Relaxed structures from a DFT study of gaseous W(CO)3(NH3); name: amminetricarbonyltungsten

They can include metastable forms and fragments. An ion may have rearranged or come apart. Learned potentials proposed many of the starting structures.

The neutral form of W(CO)3(NH3) (3 C, 3 H, 1 N, 3 O and 1 W atoms, singlet), relaxed in ωB97X-D3(BJ):
11
pbc="F F F"
W -0.412 -0.158 0.02
C -1.265 -1.896 -0.175
O -1.781 -2.924 -0.291
C 0.848 -1.115 1.094
O 1.624 -1.69 1.737
C 0.638 -0.718 -1.476
O 1.287 -1.055 -2.377
N -0.303 2.119 0.335
H -0.612 2.472 1.237
H 0.703 2.27 0.282
H -0.729 2.694 -0.387

The cation of W(CO)3(NH3) (3 C, 3 H, 1 N, 3 O and 1 W atoms, charge +1, doublet), relaxed in ωB97X-D3(BJ):
11
pbc="F F F"
W -0.599 -0.178 0.086
C -1.382 -2.05 -0.146
O -1.814 -3.088 -0.281
C 0.912 -1.002 1.014
O 1.813 -1.476 1.524
C 0.522 -0.628 -1.443
O 1.206 -0.894 -2.316
N -0.232 2.04 0.362
H -0.713 2.48 1.148
H 0.763 2.205 0.514
H -0.477 2.591 -0.462

The anion of W(CO)3(NH3) (3 C, 3 H, 1 N, 3 O and 1 W atoms, charge -1, doublet), relaxed in ωB97X-D3(BJ):
11
pbc="F F F"
W -0.388 -0.444 0.349
C -1.082 0.897 -0.821
O -1.516 1.724 -1.536
C 0.511 1.038 1.151
O 1.056 1.953 1.65
C -1.881 -0.023 1.525
O -2.77 0.277 2.221
N 1.325 -1.254 -0.985
H 1.819 -0.495 -1.446
H 0.947 -1.885 -1.684
H 1.978 -1.79 -0.423
